Relaxed structures from a DFT study of a 5-layer stack of BN in Ab Bc Ca Ab Bc stacking; sites lettered from the bottom, anions in capitals

They can include metastable forms, forms that only their symmetry keeps from distorting, and reference structures, such as a clean host or a free molecule. Many lattices were held, and may come from another functional.

A free-standing sheet (5 B and 5 N atoms), relaxed in r2SCAN+rVV10:
10
Lattice="2.1632 -1.2489 0 2.1632 1.2489 0 0 0 27" pbc="T T F"
N 0 0 6.958
B 1.442 0 6.96
N 1.442 0 10.236
B 2.884 0 10.237
B 0 0 13.5
N 2.884 0 13.5
N 0 0 16.763
B 1.442 0 16.764
N 1.442 0 20.042
B 2.884 0 20.04

A free-standing sheet (5 B and 5 N atoms), relaxed in rev-vdW-DF2:
10
Lattice="2.1726 -1.2544 0 2.1726 1.2544 0 0 0 27" pbc="T T F"
N 0 0 6.966
B 1.448 0 6.967
N 1.448 0 10.238
B 2.897 0 10.239
B 0 0 13.5
N 2.897 0 13.5
N 0 0 16.761
B 1.448 0 16.762
N 1.448 0 20.034
B 2.897 0 20.033

A free-standing sheet (5 B and 5 N atoms), relaxed in optB86b-vdW:
10
Lattice="2.1739 -1.2551 0 2.1739 1.2551 0 0 0 27" pbc="T T F"
N 0 0 6.991
B 1.449 0 6.992
N 1.449 0 10.249
B 2.899 0 10.25
B 0 0 13.5
N 2.899 0 13.5
N 0 0 16.75
B 1.449 0 16.75
N 1.449 0 20.009
B 2.899 0 20.008

A free-standing sheet (5 B and 5 N atoms), relaxed in LDA:
10
Lattice="2.156 -1.2447 0 2.156 1.2447 0 0 0 27" pbc="T T F"
N 0 0 7.038
B 1.437 0 7.04
N 1.437 0 10.266
B 2.875 0 10.267
B 0 0 13.5
N 2.875 0 13.499
N 0 0 16.733
B 1.437 0 16.733
N 1.437 0 19.962
B 2.875 0 19.96
